Relaxed structures from a DFT study of a vacancy of O at the 180° domain wall on (11-20) in R3c LiNbO3

They can include metastable forms and reference structures, such as a clean host or a free molecule. Learned potentials proposed many of the starting structures, and made any amorphous part.

The defect with the wall at one place (Li44Nb44O131, charge +2), relaxed in r2SCAN+rVV10:
219
Lattice="9.2254 2.9541 0 -9.2254 5.9081 0 4.6119 1.4767 28.1051" pbc="T T T"
O -1.528 2.245 0.288
O 3.089 4.89 0.339
O -6.141 5.197 0.288
O -1.524 7.844 0.339
O 3.169 2.034 0.621
O -1.444 4.988 0.622
Nb -2.799 3.52 1.309
Nb 4.12 3.522 1.254
Li 0.197 3.562 1.317
Li 7.082 3.574 1.295
Nb -7.413 6.476 1.31
Li -4.414 6.515 1.316
Nb -0.494 6.478 1.253
Li 2.468 6.528 1.294
O 5.495 4.972 1.947
O 0.883 7.927 1.946
O 5.465 2.262 2.201
O 0.853 5.217 2.2
O 0.878 1.92 2.253
O -3.734 4.874 2.253
O -1.414 3.402 2.818
O -6.027 6.357 2.817
O 3.195 3.759 2.922
O -1.419 6.713 2.921
O 7.782 3.51 3.166
O 3.169 6.465 3.164
Nb -0.538 2.046 3.833
Nb 6.385 2.044 3.834
Li 2.491 2.088 3.811
Nb -5.15 5 3.831
Li -2.122 5.041 3.807
Nb 1.773 4.999 3.832
Li 4.766 4.989 3.817
Li 0.153 7.944 3.817
O 0.883 3.488 4.492
O -3.732 6.443 4.495
O 0.864 0.775 4.723
O -3.752 3.729 4.722
O 5.496 3.393 4.832
O 0.881 6.345 4.831
O 3.189 4.899 5.397
O -1.424 7.851 5.396
O -1.435 2.281 5.472
O -6.046 5.233 5.471
O 3.165 2.031 5.724
O -1.45 4.985 5.719
Nb 1.74 0.598 6.378
Nb -2.879 3.556 6.379
Li 0.146 3.556 6.358
Nb 4.06 3.55 6.367
Li 7.058 3.564 6.351
Li -4.476 6.501 6.371
Nb -0.552 6.499 6.363
Li 2.452 6.516 6.37
O 5.484 4.986 7.048
O 0.874 7.937 7.041
O 5.468 2.256 7.285
O 0.863 5.213 7.291
O 0.848 1.939 7.369
O -3.769 4.881 7.384
O -1.461 3.446 7.953
O 3.172 3.757 8.027
O -6.067 6.376 7.961
O -1.43 6.714 8.029
O 7.756 3.535 8.257
O 3.166 6.476 8.291
Nb -0.592 2.103 8.909
Li 2.442 2.103 8.882
Nb 6.366 2.076 8.912
Nb -5.189 5.043 8.941
Nb 1.746 5.018 8.928
Li 4.748 5.038 8.937
Li -2.184 5.058 8.946
Li 0.118 7.965 8.894
O 0.851 3.505 9.603
O -3.739 6.461 9.588
O 10.035 3.726 9.795
O 5.478 3.407 9.931
O 0.869 6.378 9.921
O 5.456 6.729 9.904
O 3.18 4.892 10.488
O -1.43 7.857 10.488
O 7.751 5.232 10.589
O 3.168 8.217 10.629
O 3.121 2.031 10.791
O -1.459 4.998 10.86
Nb 4.04 3.523 11.447
Nb 10.903 3.57 11.412
Li -4.407 6.539 11.406
Nb -0.538 6.513 11.45
Li 7.029 3.526 11.474
Li 0.162 3.595 11.514
Li 2.471 6.493 11.497
Nb 6.37 6.463 11.517
O 5.452 4.975 12.171
O 0.857 7.979 12.165
O 5.444 2.251 12.402
O 0.898 5.29 12.4
O 0.799 1.941 12.476
O -3.766 4.843 12.613
O -1.456 3.438 13.085
O 3.12 3.78 13.089
O -6.153 6.53 13.064
O -1.461 6.749 13.108
O 7.712 3.527 13.391
O 3.245 6.512 13.457
Li 4.553 4.85 13.908
Nb 3.976 8.193 13.923
Li 2.365 2.221 14.016
Nb 8.676 5.007 14.046
Li -1.965 5.111 13.974
Li 0.105 8.024 14.027
Nb 6.397 2.053 14.056
Nb 1.758 5.068 14.088
O 0.835 3.552 14.696
O -3.785 6.398 14.705
O 5.326 3.391 14.96
O 9.911 3.777 15.043
O 0.706 6.39 14.988
O 3.111 4.904 15.583
O -1.585 7.793 15.622
O 3.093 8.155 15.647
O 7.59 5.246 15.667
O 2.951 2.143 15.94
O -1.716 5.028 15.926
Nb 4.311 3.603 16.615
Li 8.24 3.555 16.619
Nb 11.235 3.61 16.601
Li 1.307 3.556 16.675
Li -3.313 6.496 16.651
Li 3.456 6.512 16.684
Nb -0.33 6.558 16.66
Nb 6.748 6.543 16.859
O 5.314 5.138 17.188
O 0.653 8.032 17.267
O 5.242 7.738 17.451
O 5.25 2.27 17.566
O 9.884 4.841 17.558
O 0.615 5.189 17.58
O 2.949 3.758 18.122
O -1.698 6.681 18.141
O 2.959 9.277 18.222
O 7.655 6.434 18.399
O 7.55 3.666 18.502
O 2.919 6.584 18.516
Li 3.656 2.11 19.153
Nb 6.65 2.153 19.189
Nb 2.033 5.069 19.203
Li -0.906 5.154 19.237
Li 1.378 7.962 19.171
Nb 4.35 7.999 19.191
Li 5.935 4.996 19.271
Nb 9.033 4.995 19.267
O -3.95 6.552 19.783
O 0.708 3.568 19.863
O 5.235 3.347 20.058
O 0.62 6.302 20.064
O 5.27 6.66 20.123
O 9.899 3.64 20.164
O 7.582 5.17 20.74
O 2.988 8.138 20.726
O 2.979 4.864 20.788
O -1.644 7.819 20.779
O 2.953 2.119 21.05
O -1.666 5.091 21.058
Li -3.232 6.497 21.738
Li 3.697 6.521 21.736
Nb 6.695 6.534 21.749
Li 1.387 3.541 21.774
Nb 4.363 3.552 21.775
Li 8.288 3.556 21.768
Nb -0.239 6.514 21.778
Nb 2.098 9.476 21.767
O 5.284 5.071 22.368
O 0.682 8.023 22.392
O 9.883 4.811 22.627
O 5.266 7.772 22.626
O 5.268 2.206 22.691
O 0.655 5.161 22.695
O 2.953 3.712 23.251
O -1.657 6.671 23.252
O 7.603 6.337 23.367
O 2.998 9.293 23.385
O 7.572 3.614 23.608
O 2.966 6.567 23.601
Li 3.695 2.124 24.299
Li 5.974 5 24.306
Nb 8.996 5.043 24.302
Li -0.92 5.074 24.292
Nb 2.07 5.08 24.302
Nb -2.545 8.027 24.302
Li 1.359 7.956 24.321
Nb 4.388 7.992 24.307
O 0.697 3.576 24.933
O -3.912 6.528 24.938
O 5.273 3.319 25.169
O 0.665 6.273 25.171
O 9.892 3.687 25.276
O 5.282 6.635 25.275
O 7.596 5.169 25.836
O 2.982 8.12 25.837
O 3.026 4.829 25.89
O -1.586 7.782 25.891
O 12.211 5.068 26.149
O 7.599 8.022 26.147
Li 1.394 3.501 26.818
Li 8.285 3.533 26.794
Li -3.218 6.455 26.821
Li 3.672 6.486 26.797
Nb 6.664 6.535 26.821
Nb 2.049 9.49 26.819
Nb 4.355 3.548 26.887
Nb -0.26 6.502 26.888
O 5.321 5.042 27.475
O 0.707 7.996 27.474
O 5.413 2.189 27.755
O 10.017 4.825 27.802
O 0.8 5.143 27.755
O 5.404 7.778 27.801

The defect with the wall at one place (Li44Nb44O131, charge +2), relaxed in r2SCAN+rVV10:
219
Lattice="9.2254 2.9541 0 -9.2254 5.9081 0 4.6119 1.4767 28.1051" pbc="T T T"
O -1.538 2.247 0.293
O 3.083 4.891 0.343
O -6.15 5.201 0.293
O -1.532 7.844 0.339
O 3.162 2.037 0.624
O -1.451 4.99 0.626
Nb -2.806 3.521 1.31
Nb 4.113 3.524 1.259
Li 0.194 3.564 1.322
Li 7.077 3.575 1.298
Nb -7.418 6.475 1.309
Li -4.42 6.516 1.318
Nb -0.502 6.481 1.255
Li 2.463 6.531 1.299
O 0.875 7.928 1.949
O 5.489 4.974 1.95
O 5.461 2.264 2.203
O 0.848 5.22 2.203
O 0.874 1.923 2.256
O -3.738 4.877 2.257
O -1.419 3.403 2.82
O -6.032 6.358 2.821
O 3.19 3.759 2.925
O -1.424 6.714 2.924
O 7.778 3.51 3.167
O 3.166 6.465 3.167
Nb -0.539 2.046 3.831
Nb 6.38 2.045 3.836
Li 2.485 2.088 3.812
Nb -5.152 5.001 3.83
Li -2.126 5.04 3.81
Nb 1.768 5.001 3.835
Li 4.764 4.992 3.822
Li 0.149 7.946 3.82
O 0.88 3.49 4.494
O -3.735 6.444 4.498
O 0.863 0.773 4.724
O -3.752 3.73 4.726
O 5.492 3.394 4.835
O 0.878 6.347 4.834
O 3.185 4.899 5.401
O -1.428 7.852 5.4
O -1.434 2.28 5.472
O -6.046 5.232 5.474
O 3.165 2.032 5.724
O -1.45 4.986 5.72
Nb 1.743 0.595 6.376
Nb -2.875 3.552 6.38
Li 0.142 3.552 6.36
Nb 4.058 3.551 6.368
Li 7.057 3.566 6.354
Li -4.476 6.496 6.376
Nb -0.554 6.502 6.365
Li 2.454 6.518 6.374
O 5.486 4.982 7.049
O 0.876 7.934 7.041
O 5.465 2.253 7.29
O 0.86 5.21 7.292
O 0.853 1.938 7.366
O -3.76 4.877 7.387
O -1.453 3.438 7.951
O 3.176 3.756 8.035
O -6.062 6.371 7.958
O -1.428 6.713 8.036
O 7.759 3.526 8.259
O 3.168 6.467 8.294
Nb -0.581 2.091 8.905
Li 2.448 2.094 8.889
Nb 6.365 2.07 8.913
Nb -5.186 5.04 8.941
Li -2.178 5.05 8.945
Nb 1.744 5.013 8.923
Li 4.755 5.036 8.932
Li 0.133 7.966 8.896
O 0.857 3.502 9.603
O -3.734 6.457 9.594
O 10.051 3.723 9.792
O 5.48 3.402 9.938
O 0.869 6.371 9.926
O 5.461 6.716 9.906
O 3.176 4.892 10.507
O -1.432 7.862 10.5
O 7.764 5.226 10.583
O 3.185 8.207 10.622
O 3.143 2.026 10.797
O -1.462 5.004 10.86
Nb 4.045 3.533 11.444
Nb 10.904 3.578 11.427
Li -4.446 6.526 11.412
Nb -0.539 6.521 11.448
Li 7.055 3.54 11.488
Li 0.141 3.568 11.508
Li 2.472 6.518 11.481
Nb 6.379 6.454 11.513
O 5.48 4.95 12.175
O 0.875 7.96 12.162
O 5.467 2.23 12.417
O 0.895 5.255 12.392
O 0.819 1.942 12.455
O -3.722 4.802 12.653
O -6.12 6.5 13.043
O -1.405 3.417 13.053
O 3.168 3.75 13.12
O -1.425 6.725 13.134
O 7.754 3.513 13.406
O 3.245 6.485 13.435
Li 4.619 4.812 13.945
Li -2.005 5.073 13.937
Nb 3.967 8.156 13.943
Nb 1.77 5.045 14.036
Nb -2.833 7.93 14.041
Li 2.37 2.151 14.069
Nb 8.668 5.01 14.076
Li 0.136 8.006 14.068
O 0.872 3.536 14.704
O -3.767 6.387 14.715
O 5.462 3.378 15.026
O 10.047 3.8 14.973
O 0.834 6.361 15.042
O 3.171 4.903 15.6
O 7.597 5.292 15.637
O -1.467 7.817 15.614
O 3.149 8.195 15.65
O 3.086 2.097 15.948
O -1.612 4.998 15.882
Nb 4.153 3.536 16.591
Li 7.089 3.548 16.55
Nb -0.525 6.437 16.591
Li -4.463 6.523 16.597
Li 2.524 6.533 16.557
Nb 11.009 3.531 16.664
Li 1.124 3.581 16.662
Nb 6.649 6.527 16.918
O 5.464 5.067 17.212
O 0.808 7.948 17.237
O 5.312 7.809 17.477
O 5.341 2.306 17.567
O 9.93 4.877 17.568
O 0.697 5.223 17.574
O 2.994 3.735 18.166
O -1.57 6.671 18.204
O 3.066 9.291 18.157
O 7.671 6.434 18.385
O 7.563 3.643 18.514
O 2.941 6.569 18.51
Li 3.656 2.091 19.177
Nb 6.64 2.127 19.18
Nb 2.024 5.082 19.2
Li 1.335 7.921 19.208
Nb 4.325 8.009 19.189
Li 5.869 4.972 19.265
Nb 8.995 4.984 19.291
Li -0.864 5.122 19.265
O -3.936 6.547 19.797
O 0.692 3.561 19.851
O 5.248 3.333 20.085
O 0.638 6.289 20.093
O 5.265 6.655 20.122
O 9.899 3.632 20.154
O 7.584 5.168 20.74
O 2.973 8.148 20.713
O 2.972 4.851 20.8
O -1.648 7.809 20.796
O 2.948 2.118 21.054
O -1.661 5.083 21.063
Li -3.243 6.515 21.738
Li 3.679 6.52 21.73
Nb 6.67 6.547 21.744
Li 8.259 3.544 21.774
Li 1.378 3.556 21.767
Nb 4.356 3.558 21.777
Nb -0.258 6.526 21.793
Nb 2.085 9.487 21.775
O 5.276 5.073 22.378
O 0.676 8.027 22.401
O 9.874 4.813 22.623
O 5.259 7.776 22.627
O 5.253 2.207 22.708
O 0.64 5.166 22.709
O 2.94 3.707 23.263
O -1.668 6.666 23.266
O 7.589 6.33 23.361
O 2.992 9.293 23.385
O 7.565 3.611 23.613
O 2.959 6.567 23.602
Li 3.69 2.124 24.3
Li 5.969 5.005 24.306
Nb 8.982 5.048 24.302
Li -0.927 5.067 24.294
Nb 2.062 5.077 24.298
Nb -2.559 8.029 24.307
Li 1.353 7.959 24.328
Nb 4.378 7.992 24.314
O 0.681 3.579 24.936
O -3.924 6.527 24.946
O 5.266 3.325 25.176
O 0.657 6.279 25.178
O 9.883 3.692 25.275
O 5.274 6.636 25.277
O 7.588 5.172 25.836
O 2.973 8.123 25.835
O 3.013 4.83 25.896
O -1.6 7.784 25.898
O 12.204 5.071 26.15
O 7.591 8.023 26.151
Li 1.384 3.508 26.818
Li 8.274 3.535 26.795
Li -3.224 6.459 26.825
Li 3.657 6.487 26.799
Nb 6.656 6.538 26.826
Nb 2.038 9.496 26.82
Nb 4.344 3.554 26.889
Nb -0.266 6.507 26.886
O 5.312 5.046 27.479
O 0.698 8.001 27.477
O 5.402 2.195 27.76
O 10.012 4.828 27.803
O 0.79 5.148 27.761
O 5.398 7.781 27.803
